Relaxed structures: In0.3125Ga0.6875As0.25Sb0.75/In0.3125Al0.6875As0.125Sb0.875 on GaSb(001)

Each layer is strained to the substrate's lattice, and an alloy is one quasirandom cell.

Bulk In0.3125Al0.6875As0.125Sb0.875, strained in its (001) plane (11 Al, 2 As, 5 In and 14 Sb atoms), relaxed in r2SCAN+rVV10:
32
Lattice="8.6394 0 0 0 8.6394 0 0 0 12.6398" pbc="T T T"
Al 4.319 4.33 0.698
Al 8.629 4.344 0.72
Al 4.337 8.627 0.727
In 8.608 8.608 0.755
Sb 2.158 4.346 2.216
Sb 6.471 4.423 2.303
Sb 2.253 8.615 2.322
Sb 6.372 8.522 2.411
In 2.147 2.195 3.946
In 6.493 2.172 3.964
In 2.243 6.442 4.044
Al 6.379 6.452 4.073
Sb 4.307 2.244 5.649
As 4.398 6.4 5.578
Sb 8.572 6.499 5.636
Sb 0.018 2.132 5.72
Al 4.331 4.445 7.08
Al 8.638 4.338 7.177
In 4.261 8.542 7.171
Al 0.106 8.613 7.27
Sb 6.448 4.339 8.679
Sb 2.197 4.351 8.671
As 2.104 8.619 8.76
Sb 6.557 8.629 8.776
Al 2.173 2.081 10.158
Al 6.458 2.19 10.247
Al 2.161 6.566 10.174
Al 6.468 6.457 10.268
Sb 0.008 2.229 11.744
Sb 0.018 6.402 11.721
Sb 4.305 2.141 11.797
Sb 4.294 6.497 11.781

A superlattice of the two layers (15 Al, 9 As, 15 Ga, 18 In and 39 Sb atoms), relaxed in r2SCAN:
96
Lattice="8.6394 0 0 0 8.6394 0 0 0 37.3962" pbc="T T T"
Ga 8.576 4.379 0.742
Ga 4.39 4.462 0.705
Ga 4.381 8.498 0.765
In 8.602 8.578 0.861
Sb 2.171 4.377 2.116
As 2.302 8.57 2.128
Sb 6.473 4.441 2.336
As 6.356 8.501 2.295
In 2.249 2.059 3.658
In 6.417 2.026 3.789
In 2.183 6.572 3.806
Ga 6.444 6.613 3.873
Sb 0.057 2.001 5.365
Sb 8.574 6.626 5.431
Sb 4.282 2.125 5.543
Sb 4.373 6.521 5.502
In 8.632 4.281 6.937
Ga 4.325 4.332 6.96
Ga 0.105 0.028 7.09
Ga 4.232 8.633 7.081
As 2.183 0.014 8.505
Sb 6.474 0.028 8.504
Sb 2.261 4.311 8.554
Sb 6.375 4.285 8.573
Ga 2.191 6.601 9.909
Ga 2.274 2.046 9.999
Ga 6.453 6.505 9.986
Ga 6.345 2.122 10.089
Sb 0 2.179 11.419
Sb 0.024 6.458 11.403
As 4.303 2.066 11.506
Sb 4.298 6.536 11.489
Ga 4.299 4.207 12.789
Ga 0.013 4.323 12.906
Ga 4.319 0.066 13.048
In 8.626 8.633 13.136
Sb 6.435 4.376 14.345
Sb 2.196 4.277 14.353
As 2.28 0.049 14.476
As 6.349 8.583 14.512
Ga 6.388 6.54 15.901
In 6.447 2.112 15.997
In 2.237 6.541 15.963
In 2.2 2.106 16.099
Sb 8.521 6.434 17.447
Sb 8.601 2.198 17.733
Sb 4.431 6.481 17.662
Sb 4.37 2.155 17.828
Al 8.564 4.414 19.163
Al 4.381 4.366 19.264
In 8.577 8.529 19.269
Al 4.374 8.59 19.263
Sb 2.126 4.405 20.641
Sb 2.248 8.573 20.795
Sb 6.502 4.45 20.862
Sb 6.377 8.501 20.963
In 2.128 2.216 22.343
In 6.508 2.172 22.468
In 2.237 6.43 22.545
Al 6.38 6.455 22.622
Sb 4.275 2.256 24.083
As 4.382 6.398 24.082
Sb 8.579 6.499 24.141
Sb 0.047 2.135 24.183
Al 0.003 4.329 25.647
Al 4.32 4.431 25.551
In 4.251 8.566 25.628
Al 0.112 8.625 25.735
Sb 2.192 4.346 27.133
Sb 6.447 4.332 27.131
As 2.098 8.626 27.213
Sb 6.558 8.637 27.224
Al 2.16 2.08 28.598
Al 2.152 6.571 28.607
Al 6.464 2.19 28.695
Al 6.472 6.458 28.707
Sb 4.294 2.136 30.205
Sb 0.011 2.241 30.189
Sb 0.024 6.397 30.163
Sb 4.281 6.508 30.193
Al 4.289 4.328 31.711
Al 0.011 4.346 31.813
Al 4.317 8.635 31.773
In 8.616 8.615 31.819
Sb 2.194 4.327 33.305
Sb 6.425 4.432 33.291
Sb 2.256 0.003 33.391
Sb 6.357 8.532 33.427
In 6.44 2.196 34.944
Al 6.331 6.446 35.047
In 2.21 2.189 35.076
In 2.303 6.459 35.089
Sb 8.54 6.416 36.511
As 4.437 6.481 36.65
Sb 8.593 2.224 36.675
Sb 4.384 2.158 36.79
